Relaxed structures: Mo5B2P

The amount of Ta in Mo5B2P was varied, by putting it in place of one Mo atom (site 3 of 3) in cells of 32 and 16 atoms. In each cell the atoms and the lattice relaxed.

Ta substituting for Mo (site 3 of 3) in Mo5B2P (I4/mcm), 5% Ta, relaxed in r2SCAN:
32
Lattice="2.9961 -2.9961 -5.5593 2.9851 -2.9851 5.5475 -5.9831 -5.9831 0" pbc="T T T"
Ta -0.986 -7.988 -3.961
Mo 0.999 -3.991 -4.015
P 0.015 -5.948 -2.766
P 2.957 -3.007 -2.766
Mo -1 -9.973 -1.568
Mo 0.998 -7.974 -1.568
Mo -2 -6.975 -1.553
Mo 2.004 -4.996 -1.56
Mo -0.999 -3.98 -1.556
Mo 0.989 -1.992 -1.556
B 0.704 -9.678 -0.023
B -0.7 -8.275 -0.012
B -3.704 -6.702 -0.007
B 2.282 -6.689 -0.009
Mo 0 -5.984 -0.01
B -2.272 -5.271 -0.007
B 3.698 -5.274 -0.009
B 0.706 -3.698 -0.006
Mo 2.993 -2.992 -0.01
B -0.705 -2.286 -0.001
Mo -0.993 -9.968 1.55
Mo 0.994 -7.981 1.55
Mo -1.984 -6.991 1.546
Mo 1.99 -4.981 1.542
Mo -1.004 -3.986 1.551
Mo 0.995 -1.988 1.551
P -0.002 -5.975 2.764
P 2.984 -2.99 2.764
Mo -0.998 -7.976 3.996
Mo 0.991 -3.983 3.999
Mo -0.007 -5.972 5.533
Mo 2.98 -2.985 5.533

Ta substituting for Mo (site 3 of 3) in Mo5B2P (I4/mcm), 5% Ta, relaxed in PBEsol:
32
Lattice="2.9827 -2.9827 -5.5261 2.9716 -2.9716 5.5141 -5.9555 -5.9555 0" pbc="T T T"
Mo 0.992 -3.97 -3.984
Ta -0.979 -7.954 -3.937
P 0.014 -5.924 -2.748
P 2.946 -2.992 -2.748
Mo -0.993 -9.926 -1.564
Mo 0.992 -7.94 -1.564
Mo 1.997 -4.975 -1.555
Mo -0.991 -3.959 -1.552
Mo 0.982 -1.987 -1.552
Mo -1.993 -6.94 -1.548
B 0.705 -9.639 -0.023
B -0.701 -8.232 -0.013
B -3.692 -6.678 -0.008
B 2.267 -6.664 -0.008
Mo 0.001 -5.957 -0.01
B -2.255 -5.241 -0.008
B 3.687 -5.244 -0.008
B 0.709 -3.687 -0.006
Mo 2.979 -2.979 -0.01
B -0.708 -2.27 0
Mo -0.987 -9.921 1.546
Mo 0.988 -7.947 1.546
Mo -1.975 -6.958 1.54
Mo 1.984 -4.961 1.539
Mo -0.996 -3.965 1.547
Mo 0.987 -1.981 1.547
P -0.002 -5.949 2.748
P 2.971 -2.975 2.748
Mo -0.991 -7.942 3.965
Mo 0.984 -3.962 3.969
Mo -0.007 -5.944 5.5
Mo 2.966 -2.971 5.5

Ta substituting for Mo (site 3 of 3) in Mo5B2P (I4/mcm), 5% Ta, relaxed in HSE06:
32
Lattice="2.9776 -2.9776 -5.5434 2.9657 -2.9657 5.5305 -5.9473 -5.9473 0" pbc="T T T"
Mo 0.997 -3.971 -4.011
Ta -0.982 -7.939 -3.944
P 0.018 -5.904 -2.757
P 2.93 -2.992 -2.757
Mo -1 -9.917 -1.561
Mo 0.996 -7.921 -1.561
Mo 1.987 -4.961 -1.551
Mo -1.984 -6.937 -1.545
Mo -0.999 -3.958 -1.547
Mo 0.985 -1.975 -1.547
B 0.695 -9.616 -0.025
Mo -2.972 -8.92 -0.009
B -0.693 -8.228 -0.013
B -3.68 -6.662 -0.008
B 2.269 -6.645 -0.011
Mo -0.001 -5.949 -0.009
B -2.259 -5.241 -0.008
B 3.672 -5.243 -0.011
B 0.699 -3.673 -0.009
B -0.7 -2.274 -0.002
Mo -0.993 -9.911 1.54
Mo 0.99 -7.928 1.54
Mo -1.967 -6.954 1.539
Mo 1.97 -4.944 1.53
Mo -1.002 -3.964 1.542
Mo 0.991 -1.972 1.542
P -0.001 -5.935 2.753
P 2.962 -2.972 2.753
Mo -0.998 -7.923 3.991
Mo 0.989 -3.962 3.992
Mo -0.008 -5.934 5.515
Mo 2.96 -2.966 5.515

Ta substituting for Mo (site 3 of 3) in Mo5B2P (I4/mcm), 10% Ta, relaxed in r2SCAN:
16
Lattice="0.0033 5.9936 0.0138 -5.9936 -0.0033 0.0138 2.9856 3.0113 5.5585" pbc="T T T"
Ta -3.99 0.992 1.609
Mo -1.001 1.999 1.565
Mo -4.994 3.996 1.579
Mo -1.988 4.986 1.562
P -2.993 3.037 2.804
P -0.038 5.992 2.804
Mo -0.992 3.99 4.015
Mo 1.985 5.012 4.008
Mo -2.01 7.008 4.021
Mo 0.988 8.007 4.029
Mo -3.012 3.008 5.552
B 0.709 3.722 5.562
B -2.299 5.298 5.561
Mo -0.01 6.01 5.552
B 2.287 6.708 5.565
B -0.72 8.283 5.576

Ta substituting for Mo (site 3 of 3) in Mo5B2P (I4/mcm), 10% Ta, relaxed in PBEsol:
16
Lattice="0.0024 5.9657 0.0134 -5.9657 -0.0024 0.0134 2.9716 2.9966 5.5272" pbc="T T T"
Ta -3.97 0.986 1.601
Mo -0.995 1.993 1.561
Mo -4.975 3.977 1.574
Mo -1.98 4.964 1.557
P -2.98 3.021 2.789
P -0.037 5.964 2.789
Mo -0.986 3.97 3.987
Mo 1.977 4.989 3.98
Mo -2.002 6.972 3.993
Mo 0.981 7.972 4.003
Mo -2.998 2.995 5.522
B 0.711 3.71 5.529
B -2.285 5.269 5.53
Mo -0.011 5.982 5.522
B 2.271 6.681 5.532
B -0.723 8.238 5.543

Ta substituting for Mo (site 3 of 3) in Mo5B2P (I4/mcm), 10% Ta, relaxed in HSE06:
16
Lattice="0.0035 5.957 0.0154 -5.957 -0.0035 0.0154 2.966 2.9945 5.5451" pbc="T T T"
Ta -3.967 0.987 1.61
Mo -1.001 1.984 1.556
Mo -4.961 3.978 1.571
Mo -1.971 4.952 1.556
P -2.974 3.025 2.799
P -0.045 5.955 2.799
Mo -0.99 3.971 4.012
Mo 1.963 4.975 4.004
Mo -1.991 6.974 4.02
Mo 0.987 7.954 4.025
Mo -2.996 2.99 5.541
B 0.702 3.697 5.547
B -2.29 5.27 5.546
Mo -0.01 5.976 5.541
B 2.276 6.665 5.55
B -0.713 8.235 5.563
